Relaxed structures: Im-3 IrP3(110) on I-42d CuInS2(110)

1 cell of IrP3(110) on 1 of CuInS2(110), with [1-11] along [1-11]; the film is strained by −2.1% and −3.1% in the plane and +1.6% along its normal. The learned potential PET-MAD placed the film on the substrate, for up to three pairs of terminations. DFT then relaxed up to 6 Å on each side of the interface, with the rest of the substrate held and the rest of the film rigid, and the same atoms of each slab alone.

The strained slab of Im-3 IrP3(110) alone (16 Ir and 48 P atoms), relaxed in r2SCAN+rVV10:
64
Lattice="6.7768 0 0 -2.3177 6.3681 0 0 0 35.84" pbc="T T F"
Ir -0.325 5.212 6.631
P 0.822 3.366 7.141
P 5.96 1.857 7.267
P 3.057 0.528 7.603
P 4.254 3.066 8.491
P -1.452 4.992 8.476
Ir 1.999 3.636 9.221
P 2.043 5.965 9.162
Ir 6.488 0.472 9.261
P 1.83 1.352 9.301
P -0.065 4.099 10.124
P 5.45 2.294 10.201
P 3.106 0.493 10.884
P 3.064 3.863 11.318
P 4.377 5.738 11.324
Ir 4.267 2.053 12.172
Ir -0.277 5.238 12.154
P 5.464 0.239 12.961
P 1.828 4.73 12.964
P 5.415 3.617 13.415
P 1.869 0.025 14.193
P 3.124 1.813 14.194
Ir 6.541 0.457 15.036
P -0.114 2.745 15.002
Ir 1.994 3.643 15.037
P 4.103 4.538 15.069
P 4.434 0.892 15.88
P 0.863 5.472 15.881
P 5.348 3.665 16.657
P 0.842 0.674 17.109
P 2.157 2.552 17.107
Ir 4.269 2.049 17.918
Ir -0.281 5.234 17.918
P -0.402 1.546 18.726
P 0.917 3.424 18.723
P 3.185 0.433 19.177
P 4.098 3.209 19.954
P -1.424 4.997 19.956
Ir 6.541 0.459 20.799
P 1.873 1.353 20.831
Ir 1.994 3.641 20.798
P 2.116 5.929 20.764
P 5.41 2.288 21.643
P -0.113 4.077 21.642
P 3.119 0.481 22.419
P 3.071 3.858 22.871
P 4.387 5.736 22.868
Ir 4.266 2.05 23.68
Ir -0.279 5.233 23.68
P 5.469 0.236 24.509
P 1.827 4.722 24.515
P 5.428 3.605 24.96
P 1.857 0.055 25.634
P 3.121 1.849 25.709
P -0.091 2.694 26.523
Ir 6.573 0.409 26.556
Ir 1.983 3.639 26.604
P 4.149 4.481 26.666
P 0.675 5.568 27.349
P 4.448 0.849 27.354
P -1.299 3.581 28.232
P 1.276 0.43 28.545
P 2.148 2.434 28.635
Ir 4.241 1.985 29.187
